Relaxed structures from a DFT study of gaseous FNO2; name: nitryl fluoride

They can include metastable forms and fragments. An ion may have rearranged or come apart. Learned potentials proposed many of the starting structures.

The neutral form of NO2F (1 F, 1 N and 2 O atoms, singlet), relaxed in ωB97X-D3(BJ):
4
pbc="F F F"
N 0.036 0.053 -0.121
O 0.315 -0.774 -0.905
O -0.011 1.226 -0.125
F -0.34 -0.505 1.15

The cation of NO2F (1 F, 1 N and 2 O atoms, charge +1, doublet), relaxed in ωB97X-D3(BJ):
4
pbc="F F F"
N 0.2 0.269 -0.603
O 0.387 -0.746 -1.016
O 0.016 1.287 -0.199
F -0.604 -0.81 1.818

The anion of NO2F (1 F, 1 N and 2 O atoms, charge -1, doublet), relaxed in ωB97X-D3(BJ):
4
pbc="F F F"
N 0.277 0.114 -0.166
O 0.296 -0.728 -1.031
O -0.074 1.264 -0.278
F -0.499 -0.65 1.475
